Relaxed point defects in Mg2SiO4 (Pnma)

Each is one defect in a periodic cell, named by the atoms that it adds and removes. Nearby atoms may have rearranged, and its site needn't be the most stable one. Unless it was free, the lattice is the bulk crystal's, which may come from another functional.

O in place of one Mg atom (Mg31O65Si16, charge +3, atomic moments summing to 2.6 μB), loosely relaxed in r2SCAN:
112
Lattice="0 -5.9748 -9.5043 0 5.9748 -9.5043 10.1837 -5.9748 0" pbc="T T T"
O 1.493 0.008 -17.483
Si 0.867 -1.535 -16.879
Mg 5.095 -2.991 -16.635
Si 9.106 -4.514 -16.369
O 0.575 1.362 -15.703
O 8.522 -5.793 -15.573
O 8.619 -3.198 -15.574
O 6.044 -1.496 -15.55
O 5.647 -4.482 -15.308
O 3.431 -3.188 -15.313
O 0.896 -1.483 -15.293
O 3.528 0.106 -15.22
Si 4.144 -4.487 -14.598
Mg 10.096 -6.041 -14.175
Mg 7.339 -4.491 -14.178
Mg 2.804 -1.571 -14.23
Si 6.062 -1.496 -13.934
O 6.762 -6.192 -13.209
O 9.274 -4.474 -13.181
O 6.771 -2.791 -13.214
O 4.557 -1.506 -13.228
O 4.167 -4.491 -12.983
O 9.62 -7.502 -12.887
O 1.657 -2.799 -12.911
O 1.628 -0.199 -12.933
Si 0.948 -1.502 -12.197
Mg 5.099 -5.984 -11.886
Mg 2.285 -4.48 -11.9
Mg 5.109 -3.003 -11.89
Mg 7.886 -1.479 -11.851
Mg 5.095 -0.013 -11.893
Mg 2.27 1.487 -11.93
Mg 7.886 -7.469 -11.824
Si 9.241 -4.464 -11.55
O 8.505 -9.15 -10.828
O 6.021 -7.488 -10.785
O 8.531 -5.763 -10.847
O 0.523 -4.486 -10.833
O 8.546 -3.156 -10.847
O 6.026 -1.496 -10.796
O 0.553 1.508 -10.833
O 5.663 -4.5 -10.598
O 3.456 -3.206 -10.56
O 0.939 -1.49 -10.579
O 3.43 0.172 -10.569
O 5.627 1.475 -10.564
O 3.423 2.755 -10.588
O 0.956 4.525 -10.568
O 3.435 -5.797 -10.528
Si 4.132 1.468 -9.853
Si 4.178 -4.497 -9.839
Mg 2.904 -7.546 -9.63
Mg 2.864 -1.509 -9.593
Mg 10.058 -0.011 -9.575
Mg 10.16 -8.952 -9.526
Mg 10.168 -5.961 -9.512
Mg 7.362 -4.482 -9.468
Mg 7.328 1.5 -9.511
Mg 0.005 3 -9.526
Si 6.066 -7.486 -9.17
Si 6.054 -1.483 -9.181
O 4.56 -7.481 -8.468
O 6.792 -6.193 -8.468
O 6.765 -2.78 -8.469
O 4.554 -1.478 -8.472
O 6.765 -0.189 -8.455
O 9.224 -10.466 -8.447
O 6.765 -8.788 -8.445
O 9.274 -4.45 -8.408
O 4.327 -4.496 -8.251
O 9.627 -7.464 -8.181
O 1.671 -2.667 -8.25
O 9.634 -1.472 -8.179
O 1.63 -0.152 -8.165
O 4.148 1.495 -8.237
O 1.727 3.341 -8.178
Si 0.915 -1.43 -7.435
Mg 5.113 -5.968 -7.168
Mg 5.036 -2.991 -7.16
Mg 2.315 1.521 -7.15
Mg 7.903 -7.437 -7.095
O 1.734 -4.871 -7.08
Mg 7.853 -1.536 -7.087
Mg 5.091 0 -7.13
Si 9.239 -4.469 -6.789
O 8.549 -5.775 -6.078
O 8.535 -3.169 -6.074
O 0.567 1.529 -6.095
O 6.013 -1.508 -6.041
O 5.628 -4.497 -5.78
O 0.926 -1.511 -5.831
O 3.436 0.192 -5.814
O 3.501 -3.124 -5.728
Si 4.142 -4.472 -5.067
Mg 2.813 -1.449 -4.763
Mg 10.151 -8.896 -4.693
Mg 7.378 -4.49 -4.712
Mg 10.164 -3.013 -4.71
Mg 0.008 0.028 -4.741
Si 6.048 -1.512 -4.424
O 6.746 -6.166 -3.713
O 9.242 -4.48 -3.658
O 6.737 -2.816 -3.71
O 4.549 -1.498 -3.708
O 4.139 -4.497 -3.459
O 9.638 -7.429 -3.391
O 1.639 -2.778 -3.414
O 1.669 -0.179 -3.424
Si 0.96 -1.465 -2.694
Mg 5.1 -3.007 -2.384
Si 9.207 -4.468 -2.047
O 8.483 -5.766 -1.341

One Si vacancy (Mg32O64Si15, charge -4), loosely relaxed in r2SCAN:
111
Lattice="0 -5.9748 -9.5043 0 5.9748 -9.5043 10.1837 -5.9748 0" pbc="T T T"
Mg 10.164 -5.978 -18.958
Si 1.379 -1.201 -16.791
Mg 5.051 -2.982 -16.641
Si 9.202 -4.464 -16.273
O 2.894 -0.515 -15.97
O 8.51 -3.154 -15.555
O 0.516 1.495 -15.581
O 8.475 -5.737 -15.536
O 5.991 -1.556 -15.521
O 5.637 -4.512 -15.305
O 3.417 -3.239 -15.27
O 0.774 -1.492 -15.272
Si 4.143 -4.528 -14.591
Mg 2.777 -1.518 -14.289
Mg 10.159 -5.966 -14.239
Mg 7.357 -4.487 -14.208
Si 6.025 -1.505 -13.91
O 6.766 -6.176 -13.183
O 6.731 -2.819 -13.19
O 4.524 -1.525 -13.212
O 9.28 -4.448 -13.117
O 4.178 -4.497 -12.975
O 9.606 -7.466 -12.89
O 1.639 -2.794 -12.91
O 1.63 -0.196 -12.932
O 4.157 1.468 -12.785
Si 0.933 -1.485 -12.215
Mg 2.389 1.511 -12.038
Mg 5.106 -6.004 -11.884
Mg 2.263 -4.485 -11.91
Mg 5.096 -2.985 -11.873
Mg 5.039 0.043 -11.923
Mg 7.889 -7.455 -11.822
Mg 7.892 -1.481 -11.833
Si 9.289 -4.423 -11.489
O 8.509 -9.148 -10.808
O 6.042 -7.504 -10.793
O 8.575 -5.742 -10.818
O 0.524 -4.46 -10.824
O 8.558 -3.136 -10.801
O 6.029 -1.492 -10.775
O 0.602 1.546 -10.791
O 3.459 -5.794 -10.637
O 5.658 -4.489 -10.573
O 3.433 -3.199 -10.594
O 0.916 -1.478 -10.602
O 0.941 4.495 -10.625
O 3.414 0.15 -10.457
O 5.646 1.477 -10.47
O 3.42 2.804 -10.474
Si 4.144 -4.504 -9.876
Si 4.126 1.479 -9.826
Mg 2.842 -7.425 -9.552
Mg 10.153 -8.949 -9.492
Mg 2.84 -1.534 -9.488
Mg 0.036 0.031 -9.486
Mg 7.382 -4.479 -9.413
Mg 7.344 1.481 -9.429
Mg 0.114 3.093 -9.342
Si 6.09 -7.483 -9.166
Si 6.075 -1.51 -9.143
O 6.919 -6.241 -8.551
O 4.599 -7.442 -8.49
O 6.865 -2.767 -8.491
O 4.584 -1.535 -8.464
O 9.186 -10.42 -8.383
O 6.744 -8.801 -8.424
O 1.622 -5.941 -8.396
O 9.32 -4.447 -8.37
O 6.765 -0.197 -8.428
O 4.139 -4.522 -8.294
O 1.579 -2.779 -8.274
O 9.623 -7.437 -8.191
O 4.152 1.475 -8.192
O 9.78 -1.402 -8.097
O 1.663 -0.178 -8.146
O 1.843 3.362 -8.094
Si 0.949 -1.498 -7.47
Mg 7.885 -7.412 -7.094
Mg 2.356 -4.382 -7.114
Mg 8.012 -1.505 -7.118
Mg 5.058 -0.078 -7.114
Mg 2.286 1.553 -7.137
Mg 4.819 -5.98 -6.983
Mg 5.017 -3.131 -6.943
Si 9.245 -4.468 -6.75
O 5.869 -4.636 -6.152
O 3.27 -2.944 -6.171
O 8.595 -5.802 -6.066
O 8.53 -3.183 -6.05
O 6.068 -1.489 -6.013
O 0.568 1.52 -6.043
O 0.845 -1.479 -5.86
O 3.429 0.162 -5.786
Mg 2.878 -1.659 -4.872
Mg 7.178 -4.51 -4.815
Mg 0.008 -2.97 -4.76
Mg 10.181 -5.96 -4.747
Mg 10.12 -2.964 -4.749
Si 6.057 -1.515 -4.406
O 6.782 -6.222 -3.69
O 6.789 -2.79 -3.692
O 4.562 -1.476 -3.7
O 9.241 -4.477 -3.633
O 1.643 -2.762 -3.455
O 9.621 -7.456 -3.422
O 1.624 -0.155 -3.428
Si 0.948 -1.473 -2.731
Mg 5.055 -3.072 -2.442
Si 9.213 -4.473 -2.022
O 8.511 -5.771 -1.304

One Si vacancy (Mg32O64Si15, charge -2), loosely relaxed in r2SCAN:
111
Lattice="0 -5.9748 -9.5043 0 5.9748 -9.5043 10.1837 -5.9748 0" pbc="T T T"
Si 1.3 -1.248 -16.819
Mg 5.03 -2.964 -16.638
Si 9.231 -4.452 -16.272
O 2.835 -0.539 -15.979
O 8.541 -3.138 -15.555
O 0.553 1.506 -15.58
O 8.494 -5.72 -15.543
O 5.934 -1.431 -15.538
O 5.646 -4.478 -15.313
O 3.383 -3.29 -15.278
O 0.722 -1.519 -15.285
Si 4.148 -4.56 -14.6
Mg 2.746 -1.557 -14.293
Mg 10.166 -5.974 -14.225
Mg 7.367 -4.466 -14.21
Si 5.992 -1.465 -13.922
O 6.772 -6.168 -13.208
O 6.736 -2.764 -13.229
O 4.502 -1.514 -13.22
O 9.276 -4.451 -13.124
O 4.184 -4.509 -12.986
O 9.604 -7.475 -12.872
O 1.626 -2.813 -12.916
O 1.631 -0.216 -12.925
Si 0.935 -1.504 -12.204
Mg 2.385 1.495 -12.013
Mg 5.123 -5.997 -11.897
Mg 2.269 -4.493 -11.927
Mg 5.089 -2.975 -11.906
Mg 7.904 -1.476 -11.862
Mg 5.017 0.063 -11.915
Mg 7.9 -7.452 -11.804
Si 9.288 -4.43 -11.499
O 8.521 -9.149 -10.792
O 6.062 -7.462 -10.771
O 8.571 -5.743 -10.808
O 0.536 -4.471 -10.831
O 8.547 -3.142 -10.814
O 6.038 -1.474 -10.803
O 0.599 1.537 -10.799
O 3.465 -5.792 -10.644
O 5.665 -4.472 -10.608
O 3.44 -3.188 -10.599
O 0.94 -1.504 -10.582
O 0.93 4.478 -10.641
O 3.419 2.819 -10.46
O 3.426 0.166 -10.45
O 5.657 1.499 -10.446
Si 4.155 -4.5 -9.914
Si 4.131 1.5 -9.816
Mg 2.82 -7.43 -9.568
Mg 7.397 -4.476 -9.491
Mg 0.032 -3.003 -9.479
Mg 2.853 -1.506 -9.532
Mg 0.044 0.026 -9.496
Mg 10.144 -0.026 -9.484
Mg 7.361 1.537 -9.428
Mg 0.113 3.067 -9.369
Si 6.095 -1.469 -9.187
Si 6.071 -7.429 -9.145
O 4.568 -7.443 -8.493
O 6.826 -6.148 -8.474
O 6.809 -2.782 -8.499
O 4.598 -1.497 -8.471
O 9.222 -10.411 -8.383
O 6.764 -8.729 -8.401
O 1.6 -5.978 -8.42
O 9.289 -4.461 -8.38
O 6.803 -0.194 -8.442
O 4.177 -4.508 -8.319
O 9.673 -7.467 -8.161
O 1.732 -2.762 -8.152
O 1.661 -0.152 -8.152
O 4.162 1.485 -8.182
O 9.773 -1.426 -8.105
O 1.811 3.334 -8.111
Si 0.99 -1.474 -7.46
Mg 5.171 -3.015 -7.256
Mg 2.341 -4.545 -7.157
Mg 2.27 1.569 -7.163
Mg 7.886 -7.442 -7.106
Mg 8.036 -1.468 -7.106
Mg 5.129 -0.014 -7.132
Mg 4.689 -6.028 -7.023
Si 9.205 -4.486 -6.765
O 8.509 -5.799 -6.063
O 8.417 -3.234 -6.06
O 0.516 1.502 -6.052
O 6.072 -1.513 -6.036
O 5.07 -4.37 -5.857
O 3.775 -3.508 -5.937
O 0.999 -1.516 -5.843
O 3.497 0.079 -5.786
Mg 2.924 -1.664 -4.765
Mg 7.266 -4.457 -4.662
Mg 0.008 -2.98 -4.749
Mg 10.101 -2.973 -4.735
Mg 0.015 0.011 -4.745
Si 6.074 -1.509 -4.418
O 6.735 -6.157 -3.729
O 6.8 -2.778 -3.688
O 4.585 -1.49 -3.7
O 9.218 -4.48 -3.633
O 9.634 -7.457 -3.451
O 1.666 -2.769 -3.477
O 1.648 -0.171 -3.44
O 4.15 -4.472 -3.24
Si 0.957 -1.482 -2.742
Mg 5.059 -3.051 -2.399
Si 9.218 -4.471 -2.013
O 8.512 -5.776 -1.315

One Si vacancy (Mg32O64Si15), loosely relaxed in r2SCAN:
111
Lattice="0 -5.9748 -9.5043 0 5.9748 -9.5043 10.1837 -5.9748 0" pbc="T T T"
O 1.674 -0.19 -17.699
Si 0.978 -1.488 -16.983
Mg 5.105 -3.001 -16.647
Si 9.246 -4.48 -16.283
O 8.531 -5.78 -15.573
O 8.53 -3.181 -15.574
O 6.026 -1.453 -15.552
O 0.553 1.494 -15.562
O 3.411 -0.016 -15.523
O 0.917 -1.509 -15.367
O 5.66 -4.481 -15.318
O 3.449 -3.188 -15.324
Si 4.154 -4.481 -14.61
Mg 0.055 -2.984 -14.263
Mg 2.843 -1.475 -14.314
Mg 0.014 -0.003 -14.261
Mg 7.385 -4.482 -14.221
Si 6.04 -1.461 -13.933
O 6.78 -6.215 -13.224
O 6.78 -2.748 -13.224
O 4.56 -1.495 -13.197
O 9.256 -4.481 -13.144
O 4.194 -4.482 -12.992
O 1.666 -0.2 -12.954
O 9.651 -7.483 -12.941
O 1.684 -2.801 -12.937
Si 0.972 -1.498 -12.235
Mg 2.272 1.493 -11.965
Mg 5.121 -5.981 -11.894
Mg 2.309 -4.482 -11.912
Mg 5.121 -2.983 -11.894
Mg 5.108 -0.009 -11.89
Mg 7.94 -7.457 -11.843
Mg 7.94 -1.504 -11.844
Si 9.242 -4.481 -11.527
O 8.553 -9.157 -10.828
O 6.075 -7.477 -10.795
O 8.536 -5.781 -10.815
O 0.591 -4.481 -10.797
O 8.537 -3.18 -10.815
O 6.076 -1.485 -10.795
O 0.56 1.494 -10.825
O 3.473 -5.781 -10.557
O 5.678 -4.482 -10.591
O 3.473 -3.183 -10.557
O 0.944 -1.494 -10.618
O 3.443 0.193 -10.588
O 5.654 1.494 -10.572
O 3.443 2.793 -10.589
O 0.945 4.482 -10.618
Si 4.189 -4.481 -9.856
Si 4.144 1.493 -9.874
Mg 2.817 -7.475 -9.565
Mg 2.817 -1.488 -9.564
Mg 0.035 -5.973 -9.483
Mg 7.371 -4.48 -9.461
Mg 0.033 -2.989 -9.483
Mg 0.017 -0.001 -9.503
Mg 7.39 1.494 -9.467
Mg 0.018 2.989 -9.502
Si 6.074 -7.485 -9.176
Si 6.075 -1.477 -9.176
O 4.556 -7.536 -8.516
O 4.557 -1.424 -8.517
O 9.265 -10.456 -8.396
O 6.787 -8.771 -8.449
O 6.733 -6.17 -8.442
O 9.244 -4.481 -8.391
O 6.734 -2.791 -8.44
O 6.787 -0.191 -8.449
O 4.176 1.494 -8.255
O 9.649 -7.458 -8.182
O 4.268 -4.481 -8.234
O 1.671 -2.797 -8.197
O 9.651 -1.502 -8.181
O 1.674 -0.191 -8.194
O 1.674 3.178 -8.194
Si 0.977 -1.498 -7.479
Mg 4.931 -6.089 -7.197
Mg 4.93 -2.871 -7.199
Mg 2.292 1.493 -7.177
Mg 7.922 -7.469 -7.091
Mg 7.921 -1.491 -7.09
Mg 5.104 0.013 -7.143
Mg 2.371 -4.477 -6.992
Si 9.227 -4.48 -6.776
O 0.547 1.494 -6.081
O 8.498 -5.76 -6.044
O 8.5 -3.199 -6.043
O 3.41 -2.963 -6.028
O 6.025 -1.533 -6.048
O 0.913 -1.476 -5.863
O 3.448 0.201 -5.82
O 3.928 -4.483 -4.865
Mg 0.013 -2.984 -4.756
Mg 2.843 -1.514 -4.813
Mg 0.054 -0.002 -4.759
Mg 7.562 -4.48 -4.559
Si 6.039 -1.526 -4.429
O 6.729 -6.106 -3.747
O 6.729 -2.855 -3.746
O 4.558 -1.493 -3.694
O 9.336 -4.48 -3.622
O 9.651 -7.454 -3.436
O 4.151 -4.485 -3.42
O 1.665 -2.788 -3.449
O 1.685 -0.187 -3.433
Si 0.973 -1.489 -2.731
Mg 5.107 -2.98 -2.387
Si 9.286 -4.481 -2.001
O 8.553 -5.779 -1.323

One Si vacancy (Mg32O64Si15, charge +2), loosely relaxed in r2SCAN:
111
Lattice="0 -5.9748 -9.5043 0 5.9748 -9.5043 10.1837 -5.9748 0" pbc="T T T"
Mg 0.017 -0.006 -18.982
O 1.741 -0.215 -17.65
Si 1.001 -1.516 -16.969
Mg 5.117 -3.018 -16.669
Si 9.236 -4.48 -16.278
O 8.53 -5.783 -15.569
O 8.531 -3.177 -15.569
O 5.97 -1.427 -15.563
O 0.557 1.494 -15.565
O 5.663 -4.481 -15.332
O 3.457 -3.177 -15.327
O 1.005 -1.497 -15.348
Si 4.164 -4.48 -14.616
Mg 10.18 -5.981 -14.251
Mg 0.057 -2.99 -14.256
Mg 7.383 -4.481 -14.22
Mg 2.805 -1.583 -14.191
Si 6.03 -1.457 -13.942
O 6.774 -6.228 -13.236
O 6.774 -2.733 -13.237
O 4.544 -1.488 -13.203
O 9.25 -4.481 -13.139
O 4.194 -4.481 -12.997
O 9.64 -7.487 -12.941
O 1.675 -2.801 -12.909
O 1.656 -0.211 -12.943
Si 0.945 -1.5 -12.212
Mg 5.125 -5.971 -11.892
Mg 2.299 -4.481 -11.889
Mg 5.124 -2.991 -11.892
Mg 5.122 -0.039 -11.887
Mg 2.176 1.494 -11.939
Mg 7.94 -7.451 -11.837
Mg 7.94 -1.509 -11.837
Si 9.22 -4.48 -11.521
O 8.547 -9.155 -10.826
O 6.067 -7.473 -10.802
O 8.518 -5.782 -10.81
O 0.589 -4.48 -10.772
O 8.518 -3.179 -10.81
O 6.067 -1.488 -10.802
O 0.535 1.494 -10.809
O 3.443 0.206 -10.665
O 3.442 2.781 -10.666
O 5.668 -4.481 -10.567
O 0.931 -1.492 -10.596
O 5.645 1.494 -10.64
O 0.932 4.481 -10.597
O 3.465 -5.784 -10.545
O 3.464 -3.179 -10.545
Si 4.175 -4.482 -9.854
Si 4.143 1.493 -9.918
Mg 2.817 -7.499 -9.593
Mg 2.817 -1.463 -9.593
Mg 10.181 -5.971 -9.491
Mg 7.376 -4.48 -9.463
Mg 0.017 -2.981 -9.478
Mg 10.181 -2.99 -9.492
Mg 7.391 1.494 -9.49
Si 6.076 -7.492 -9.186
Si 6.076 -1.471 -9.187
O 6.785 -8.774 -8.458
O 4.548 -7.533 -8.516
O 4.548 -1.428 -8.517
O 6.784 -0.188 -8.458
O 9.284 -10.456 -8.39
O 6.722 -6.171 -8.445
O 9.233 -4.481 -8.385
O 6.721 -2.791 -8.442
O 4.176 1.494 -8.3
O 9.677 -7.469 -8.151
O 4.217 -4.482 -8.206
O 9.676 -1.493 -8.151
O 1.685 -0.179 -8.206
O 1.685 3.166 -8.205
O 1.744 -2.771 -8.145
Si 1.002 -1.471 -7.464
Mg 4.998 -6.083 -7.261
Mg 4.996 -2.878 -7.262
Mg 2.228 -4.48 -7.181
Mg 5.116 0.032 -7.164
Mg 2.291 1.494 -7.191
Mg 7.929 -7.471 -7.089
Mg 7.928 -1.49 -7.087
Si 9.228 -4.48 -6.771
O 5.968 -1.559 -6.057
O 0.553 1.494 -6.083
O 8.51 -5.769 -6.036
O 8.51 -3.192 -6.036
O 3.523 -5.652 -5.777
O 3.527 -3.32 -5.78
O 1.007 -1.488 -5.843
O 3.455 0.191 -5.821
O 4.197 -4.489 -5.081
Mg 0.056 0.002 -4.751
Mg 10.181 -8.955 -4.745
Mg 2.803 -1.4 -4.684
Mg 7.595 -4.48 -4.554
Si 6.029 -1.53 -4.436
O 6.677 -6.073 -3.773
O 6.677 -2.888 -3.77
O 4.009 -4.487 -3.699
O 4.543 -1.499 -3.698
O 9.351 -4.481 -3.611
O 9.639 -7.449 -3.437
O 1.656 -2.777 -3.438
O 1.675 -0.185 -3.403
Si 0.944 -1.487 -2.709
Mg 5.122 -2.946 -2.379
Si 9.288 -4.481 -1.991
O 8.548 -5.782 -1.323

One Si vacancy (Mg32O64Si15, charge -3, atomic moments summing to 0.8 μB), loosely relaxed in r2SCAN:
111
Lattice="0 -5.9748 -9.5043 0 5.9748 -9.5043 10.1837 -5.9748 0" pbc="T T T"
Si 1.355 -1.215 -16.801
Mg 5.049 -2.982 -16.641
Si 9.208 -4.462 -16.273
O 2.884 -0.508 -15.965
O 8.522 -3.149 -15.556
O 0.525 1.496 -15.579
O 8.479 -5.734 -15.539
O 5.98 -1.533 -15.525
O 5.638 -4.505 -15.309
O 3.409 -3.253 -15.278
O 0.768 -1.5 -15.275
Si 4.143 -4.536 -14.595
Mg 2.769 -1.537 -14.292
Mg 10.161 -5.97 -14.234
Mg 7.359 -4.483 -14.207
Si 6.019 -1.503 -13.913
O 6.767 -6.175 -13.187
O 6.728 -2.812 -13.194
O 4.52 -1.517 -13.215
O 9.275 -4.448 -13.119
O 4.175 -4.503 -12.979
O 9.61 -7.466 -12.884
O 1.639 -2.8 -12.912
O 1.636 -0.201 -12.928
Si 0.939 -1.491 -12.211
Mg 2.371 1.508 -12.026
Mg 5.11 -5.998 -11.885
Mg 2.266 -4.491 -11.912
Mg 5.088 -2.986 -11.879
Mg 5.048 0.041 -11.924
Mg 7.896 -7.453 -11.816
Mg 7.894 -1.48 -11.836
Si 9.283 -4.423 -11.493
O 8.516 -9.148 -10.804
O 6.048 -7.488 -10.785
O 8.569 -5.74 -10.813
O 0.529 -4.466 -10.828
O 8.552 -3.137 -10.8
O 6.019 -1.494 -10.772
O 0.6 1.543 -10.799
O 3.461 -5.791 -10.628
O 5.656 -4.483 -10.574
O 3.432 -3.197 -10.582
O 0.93 -1.486 -10.594
O 0.941 4.488 -10.629
O 3.427 0.161 -10.481
O 5.652 1.484 -10.489
O 3.425 2.804 -10.497
Si 4.147 -4.502 -9.873
Si 4.134 1.487 -9.836
Mg 2.834 -7.428 -9.562
Mg 10.181 -8.962 -9.487
Mg 2.839 -1.518 -9.51
Mg 0.031 0.034 -9.498
Mg 10.157 -0.012 -9.465
Mg 7.386 -4.477 -9.44
Mg 7.351 1.494 -9.434
Mg 0.112 3.085 -9.352
Si 6.081 -7.465 -9.159
Si 6.066 -1.511 -9.145
O 4.584 -7.45 -8.492
O 6.873 -6.207 -8.51
O 6.827 -2.784 -8.471
O 9.2 -10.418 -8.384
O 6.749 -8.781 -8.424
O 1.614 -5.95 -8.401
O 9.309 -4.448 -8.375
O 4.572 -1.53 -8.448
O 6.765 -0.202 -8.436
O 4.152 -4.513 -8.282
O 9.63 -7.442 -8.192
O 1.633 -2.759 -8.215
O 1.655 -0.159 -8.158
O 4.159 1.478 -8.205
O 9.781 -1.411 -8.099
O 1.839 3.356 -8.103
Si 0.943 -1.471 -7.474
Mg 7.881 -7.429 -7.097
Mg 2.341 -4.451 -7.122
Mg 8.022 -1.497 -7.112
Mg 5.09 -0.051 -7.12
Mg 2.281 1.561 -7.147
Mg 4.794 -6.007 -6.995
Mg 5.073 -3.095 -7.032
Si 9.239 -4.471 -6.757
O 8.564 -5.797 -6.07
O 5.773 -4.607 -6.059
O 8.503 -3.198 -6.052
O 3.344 -3.041 -6.094
O 6.063 -1.498 -6.018
O 0.556 1.513 -6.048
O 0.893 -1.481 -5.86
O 3.447 0.14 -5.795
Mg 7.217 -4.504 -4.772
Mg 0.005 -2.973 -4.758
Mg 2.872 -1.629 -4.832
Mg 10.181 -5.96 -4.746
Mg 10.115 -2.966 -4.745
Si 6.063 -1.512 -4.407
O 6.77 -6.215 -3.69
O 6.785 -2.791 -3.69
O 4.566 -1.483 -3.702
O 9.231 -4.48 -3.635
O 1.646 -2.769 -3.462
O 9.625 -7.456 -3.43
O 1.638 -0.168 -3.436
O 4.16 -4.489 -3.305
Si 0.95 -1.479 -2.734
Mg 5.071 -3.05 -2.425
Si 9.214 -4.472 -2.021
O 8.509 -5.771 -1.305

One Si vacancy (Mg32O64Si15, charge -1, atomic moments summing to 0.9 μB), loosely relaxed in r2SCAN:
111
Lattice="0 -5.9748 -9.5043 0 5.9748 -9.5043 10.1837 -5.9748 0" pbc="T T T"
Si 1.302 -1.258 -16.827
Mg 5.045 -2.969 -16.647
Si 9.205 -4.457 -16.279
O 2.814 -0.533 -15.974
O 8.523 -3.14 -15.56
O 0.526 1.495 -15.587
O 8.472 -5.729 -15.549
O 5.915 -1.398 -15.542
O 5.653 -4.474 -15.322
O 3.401 -3.275 -15.291
O 0.722 -1.528 -15.293
Si 4.157 -4.546 -14.604
Mg 2.746 -1.571 -14.301
Mg 10.154 -5.982 -14.239
Mg 7.368 -4.468 -14.209
Si 5.995 -1.452 -13.927
O 6.773 -6.191 -13.214
O 6.743 -2.745 -13.235
O 4.508 -1.492 -13.211
O 9.269 -4.454 -13.124
O 4.194 -4.505 -12.988
O 9.621 -7.478 -12.879
O 1.652 -2.808 -12.913
O 1.646 -0.209 -12.936
Si 0.949 -1.499 -12.209
Mg 2.31 1.495 -12.003
Mg 5.128 -5.991 -11.894
Mg 2.287 -4.498 -11.908
Mg 5.097 -2.983 -11.898
Mg 7.926 -1.496 -11.851
Mg 5.084 0.013 -11.892
Mg 7.923 -7.444 -11.802
Si 9.279 -4.434 -11.499
O 8.534 -9.153 -10.803
O 6.075 -7.46 -10.772
O 8.569 -5.747 -10.804
O 0.559 -4.477 -10.814
O 8.55 -3.146 -10.802
O 6.051 -1.49 -10.789
O 0.593 1.532 -10.799
O 3.485 -5.787 -10.616
O 5.681 -4.474 -10.591
O 3.46 -3.191 -10.571
O 0.953 -1.493 -10.589
O 3.445 2.795 -10.561
O 0.942 4.465 -10.641
O 3.449 0.187 -10.545
O 5.661 1.495 -10.517
Si 4.181 -4.498 -9.88
Si 4.146 1.499 -9.847
Mg 2.816 -7.436 -9.587
Mg 7.399 -4.477 -9.469
Mg 0.036 -2.999 -9.476
Mg 2.847 -1.497 -9.548
Mg 0.036 0.022 -9.498
Mg 10.146 -0.034 -9.478
Mg 7.369 1.527 -9.439
Mg 0.107 3.062 -9.37
Si 6.087 -1.49 -9.168
Si 6.075 -7.43 -9.143
O 4.561 -7.459 -8.508
O 6.823 -6.154 -8.462
O 6.779 -2.799 -8.455
O 4.581 -1.49 -8.47
O 9.212 -10.417 -8.39
O 6.758 -8.741 -8.411
O 1.604 -5.984 -8.425
O 9.291 -4.463 -8.377
O 6.794 -0.199 -8.447
O 4.218 -4.505 -8.268
O 9.672 -7.455 -8.166
O 1.712 -2.767 -8.176
O 1.68 -0.157 -8.175
O 4.171 1.487 -8.225
O 9.777 -1.437 -8.105
O 1.824 3.328 -8.129
Si 0.993 -1.472 -7.474
Mg 2.274 -4.53 -7.171
Mg 5.097 -2.992 -7.187
Mg 2.28 1.564 -7.171
Mg 7.896 -7.437 -7.108
Mg 8.043 -1.483 -7.103
Mg 5.133 -0.01 -7.135
Mg 4.633 -6.058 -7.022
Si 9.227 -4.488 -6.764
O 0.541 1.498 -6.059
O 8.53 -5.795 -6.042
O 3.533 -3.357 -5.958
O 8.442 -3.242 -6.04
O 6.046 -1.543 -6.035
O 0.995 -1.507 -5.856
O 3.496 0.104 -5.798
O 4.656 -4.272 -5.605
Mg 0.006 -2.985 -4.763
Mg 2.883 -1.596 -4.778
Mg 0.057 -0.001 -4.756
Mg 10.153 -2.979 -4.737
Mg 7.481 -4.476 -4.585
Si 6.07 -1.528 -4.419
O 6.721 -6.125 -3.736
O 6.792 -2.814 -3.697
O 4.578 -1.515 -3.7
O 9.283 -4.487 -3.621
O 9.647 -7.457 -3.453
O 1.67 -2.788 -3.477
O 1.682 -0.196 -3.441
O 4.184 -4.474 -3.314
Si 0.966 -1.497 -2.741
Mg 5.123 -3.001 -2.384
Si 9.251 -4.475 -1.999
O 8.524 -5.779 -1.323
